Relaxed structures: Pnma LaInO3(100) on P21/c As2S3(010)

2 cells of LaInO3(100) on 2 of As2S3(010), with [010] along [100]; the film is strained by +3.6% and +0.2% in the plane and −1.7% along its normal. The learned potential PET-MAD placed the film on the substrate, for up to three pairs of terminations. DFT then relaxed up to 6 Å on each side of the interface, with the rest of the substrate held and the rest of the film rigid, and the same atoms of each slab alone.

The interface (32 As, 28 In, 28 La, 84 O and 48 S atoms), relaxed in r2SCAN+rVV10:
220
Lattice="8.5155 0 0 -0.0884 11.4716 0 0 0 51.2" pbc="T T F"
S 0.107 9.723 6.564
S 4.365 9.723 6.564
S 0.158 4.653 6.66
S 4.416 4.653 6.66
As 1.598 11.314 7.241
As 5.856 11.314 7.241
As 1.663 3.079 7.341
As 5.921 3.079 7.341
S 2.47 7.175 7.564
S 6.727 7.175 7.564
S 0.378 1.438 8.286
S 4.636 1.438 8.286
As 3.75 8.818 8.543
As 8.007 8.818 8.543
As 3.77 5.612 8.601
As 8.028 5.612 8.601
S 2.23 10.385 9.189
S 6.487 10.385 9.189
S 2.284 4.006 9.315
S 6.541 4.006 9.315
S 2.025 7.484 11.372
S 6.282 7.484 11.372
S 2.08 1.14 11.552
S 6.338 1.14 11.552
As 0.55 5.888 12.102
As 4.808 5.888 12.102
As 0.57 2.692 12.226
As 4.828 2.692 12.226
S 3.926 10.07 12.369
S 8.184 10.07 12.369
S 1.842 4.334 13.205
S 6.099 4.334 13.205
As 2.655 8.428 13.348
As 6.912 8.428 13.348
As 2.724 0.152 13.472
As 6.981 0.152 13.472
S 4.164 6.875 14.022
S 8.422 6.875 14.022
S 4.198 1.748 14.202
S 8.455 1.748 14.202
S -0.028 9.724 16.177
S 4.229 9.724 16.177
S 0.005 4.596 16.357
S 4.263 4.596 16.357
As 1.446 11.32 16.907
As 5.704 11.32 16.907
As 1.515 3.043 17.031
As 5.772 3.043 17.031
S 2.328 7.137 17.174
S 6.585 7.137 17.174
S 0.243 1.402 18.01
S 4.501 1.402 18.01
As 3.599 8.779 18.153
As 7.857 8.779 18.153
As 3.619 5.584 18.277
As 7.877 5.584 18.277
S 2.09 10.332 18.827
S 6.347 10.332 18.827
S 2.145 3.988 19.007
S 6.403 3.988 19.007
S 6.657 7.33 21.031
S 2.089 7.474 21.033
S 2.122 1.21 21.062
S 6.33 1.229 21.081
As 5.133 5.942 21.643
S 4.078 10.106 21.773
As 0.681 2.762 21.851
As 4.883 2.802 21.865
As 0.596 5.985 21.92
S 8.29 10.147 21.972
S 2.027 4.308 22.848
S 6.275 4.29 22.827
As 2.755 0.058 22.894
As 6.963 0.178 22.947
As 2.945 8.499 22.889
S 4.392 6.98 23.642
As 7.39 8.852 23.638
S 4.082 1.683 23.786
S 8.424 1.736 23.782
S 0.35 7.067 23.91
O 8.048 9.659 25.101
O 4.228 9.847 25.357
O 4.387 4.014 25.539
O 8.303 4.104 25.52
La 2.053 3.296 25.97
O 6.382 0.813 26.079
La 2.088 8.897 26.093
In 4.304 0.22 26.287
In 8.374 0.184 26.328
La 6.384 3.171 26.347
In 4.258 5.897 26.364
In 8.335 5.969 26.387
O 6.284 6.605 26.364
O 1.839 11.159 26.43
O 2.079 5.562 26.527
La 6.042 8.912 26.662
O 0.478 1.931 27.402
O 3.595 1.875 27.377
O 0.444 7.738 27.401
O 3.73 7.772 27.352
O 7.723 10.495 27.982
O 4.576 10.619 28.106
O 8.074 4.981 28.25
O 4.484 5.003 28.269
O 6.294 2.517 28.817
La 2.08 0.42 28.866
La 2.009 6.017 28.942
O 6.218 8.251 29.009
In 4.198 3.109 29.145
In 8.405 3.102 29.163
In 8.371 8.841 29.184
In 4.084 8.855 29.237
O 1.974 9.52 29.326
O 2.041 3.653 29.394
La 6.311 0.176 29.495
La 6.283 5.9 29.491
O 0.413 1.373 30.338
O 3.696 1.395 30.348
O 0.434 7.173 30.395
O 3.535 7.179 30.413
O 4.674 4.259 30.947
O 7.875 4.252 30.943
O 4.63 9.995 30.947
O 7.831 9.988 30.943
La 2.039 3.021 31.826
La 1.995 8.757 31.826
O 6.315 0.885 31.856
O 6.271 6.621 31.856
In 4.18 0.249 32.114
In 8.438 0.251 32.114
In 4.136 5.985 32.114
In 8.393 5.986 32.114
La 6.278 3.212 32.4
O 2.003 5.35 32.372
La 6.233 8.948 32.4
O 1.959 11.086 32.372
O 0.439 1.986 33.282
O 3.645 1.978 33.279
O 0.395 7.722 33.282
O 3.601 7.714 33.279
O 7.88 4.845 33.867
O 4.678 4.853 33.864
O 4.634 10.589 33.864
O 7.836 10.581 33.867
La 2.04 0.347 34.749
La 1.996 6.083 34.749
O 6.284 2.483 34.774
O 6.239 8.219 34.774
In 4.159 3.118 35.033
In 8.417 3.119 35.033
In 4.114 8.854 35.033
In 8.373 8.855 35.033
La 6.318 0.153 35.319
O 2.035 3.756 35.291
La 6.274 5.889 35.319
O 1.991 9.492 35.291
O 0.441 1.394 36.201
O 3.639 1.384 36.204
O 0.397 7.13 36.201
O 3.595 7.12 36.204
O 4.674 4.259 36.787
O 7.875 4.252 36.783
O 4.63 9.995 36.787
O 7.831 9.988 36.783
O 6.315 0.885 37.696
La 2.039 3.021 37.665
O 6.271 6.621 37.696
La 1.995 8.757 37.665
In 4.18 0.249 37.954
In 8.438 0.251 37.954
In 4.136 5.985 37.954
In 8.393 5.986 37.954
La 6.278 3.212 38.239
O 2.003 5.35 38.212
La 6.233 8.948 38.239
O 1.959 11.086 38.212
O 0.439 1.986 39.122
O 3.645 1.978 39.118
O 0.395 7.722 39.122
O 3.601 7.714 39.118
O 7.88 4.845 39.707
O 4.678 4.853 39.703
O 4.634 10.589 39.703
O 7.836 10.581 39.707
La 2.042 0.343 40.559
La 1.998 6.079 40.559
O 6.292 2.541 40.779
O 6.248 8.277 40.779
In 4.132 3.148 40.897
In 8.448 3.148 40.895
In 4.088 8.884 40.897
In 8.404 8.884 40.895
La 6.318 0.122 41.202
O 2.03 3.752 41.177
La 6.274 5.858 41.202
O 1.986 9.488 41.177
O 0.39 1.345 41.908
O 3.688 1.343 41.907
O 0.346 7.081 41.908
O 3.644 7.079 41.907
O 4.668 4.313 42.686
O 7.892 4.316 42.686
O 4.624 10.049 42.686
O 7.848 10.051 42.686
O 6.309 0.678 43.591
La 2.039 3.033 43.635
O 6.264 6.414 43.591
La 1.995 8.769 43.635
In 0.041 0.338 43.729
In 4.068 0.337 43.722
In -0.004 6.074 43.729
In 4.023 6.073 43.722
La 6.292 2.939 43.944
La 6.248 8.675 43.944
O 2.013 5.35 43.98
O 1.969 11.085 43.98
O 0.056 2.193 44.647
O 4.036 2.196 44.641
O 0.012 7.929 44.647
O 3.992 7.932 44.641

The strained slab of Pnma LaInO3(100) alone (28 In, 28 La and 84 O atoms), relaxed in r2SCAN+rVV10:
140
Lattice="8.5155 0 0 -0.0884 11.4716 0 0 0 33.6" pbc="T T F"
O 4.286 4.046 7.202
O 8.249 4.05 7.199
O 4.238 9.785 7.197
O 8.2 9.782 7.204
O 6.3 0.892 7.838
O 6.256 6.628 7.837
La 2.02 3.293 7.908
La 1.976 9.029 7.907
In 4.285 0.174 8.113
In 8.32 0.173 8.108
In 4.242 5.908 8.112
In 8.277 5.911 8.108
La 6.274 3.208 8.194
O 2.006 5.582 8.219
La 6.221 8.943 8.193
O 1.96 11.317 8.219
O 3.605 7.667 9.15
O 0.42 1.93 9.153
O 3.644 1.928 9.154
O 0.382 7.663 9.157
O 4.611 4.914 9.93
O 7.933 4.915 9.931
O 4.581 10.644 9.922
O 7.904 10.658 9.939
O 6.284 2.496 10.648
O 6.242 8.232 10.648
La 2.033 0.38 10.653
La 1.996 6.116 10.653
In 4.181 3.1 10.934
In 8.382 3.104 10.935
In 4.138 8.838 10.934
In 8.339 8.838 10.935
O 2.02 3.719 11.025
O 1.979 9.455 11.026
La 6.316 0.171 11.271
La 6.267 5.907 11.271
O 0.453 1.43 12.145
O 0.413 7.165 12.146
O 3.614 1.429 12.151
O 3.574 7.165 12.15
O 4.667 4.258 12.709
O 7.868 4.25 12.705
O 4.623 9.993 12.709
O 7.824 9.986 12.705
O 6.308 0.884 13.617
La 2.032 3.019 13.587
O 6.264 6.62 13.617
La 1.988 8.755 13.587
In 4.173 0.247 13.876
In 8.431 0.249 13.876
In 4.129 5.983 13.876
In 8.387 5.985 13.876
O 1.997 5.349 14.134
O 1.952 11.084 14.134
La 6.271 3.211 14.161
La 6.227 8.946 14.161
O 0.432 1.984 15.044
O 3.638 1.977 15.04
O 0.388 7.72 15.044
O 3.594 7.712 15.04
O 7.873 4.843 15.629
O 4.671 4.851 15.625
O 4.627 10.587 15.625
O 7.829 10.579 15.629
La 2.034 0.345 16.51
O 6.277 2.481 16.536
La 1.989 6.081 16.51
O 6.232 8.217 16.536
In 4.152 3.116 16.794
In 8.41 3.117 16.795
In 4.107 8.852 16.794
In 8.366 8.853 16.795
La 6.311 0.151 17.08
O 2.028 3.754 17.052
La 6.267 5.887 17.08
O 1.984 9.49 17.052
O 0.434 1.392 17.962
O 3.632 1.382 17.966
O 0.39 7.128 17.962
O 3.588 7.118 17.966
O 4.667 4.258 18.549
O 7.868 4.25 18.545
O 4.623 9.993 18.549
O 7.824 9.986 18.545
La 2.032 3.019 19.427
La 1.988 8.755 19.427
O 6.308 0.884 19.457
O 6.264 6.62 19.457
In 4.173 0.247 19.716
In 8.431 0.249 19.716
In 4.129 5.983 19.716
In 8.387 5.985 19.716
La 6.271 3.211 20.001
O 1.997 5.349 19.974
La 6.227 8.946 20.001
O 1.952 11.084 19.974
O 0.432 1.984 20.884
O 3.638 1.977 20.88
O 0.388 7.72 20.884
O 3.594 7.712 20.88
O 7.873 4.843 21.469
O 4.671 4.851 21.465
O 4.627 10.587 21.465
O 7.829 10.579 21.469
La 2.035 0.341 22.321
La 1.991 6.077 22.321
O 6.285 2.54 22.541
O 6.241 8.275 22.541
In 4.125 3.146 22.658
In 8.441 3.146 22.657
In 4.081 8.882 22.658
In 8.397 8.882 22.657
O 2.023 3.75 22.939
O 1.979 9.486 22.939
La 6.311 0.12 22.963
La 6.267 5.856 22.963
O 0.383 1.343 23.67
O 3.682 1.341 23.669
O 0.339 7.079 23.67
O 3.637 7.077 23.669
O 4.661 4.311 24.448
O 7.885 4.314 24.448
O 4.617 10.047 24.448
O 7.841 10.05 24.448
O 6.302 0.676 25.352
La 2.032 3.031 25.397
O 6.258 6.412 25.352
La 1.988 8.767 25.397
In 0.034 0.336 25.491
In 4.061 0.335 25.483
In -0.011 6.072 25.491
In 4.016 6.071 25.483
La 6.285 2.938 25.706
O 2.006 5.348 25.742
La 6.241 8.673 25.706
O 1.962 11.084 25.742
O 0.049 2.192 26.409
O 4.029 2.194 26.403
O 0.005 7.928 26.409
O 3.985 7.93 26.403
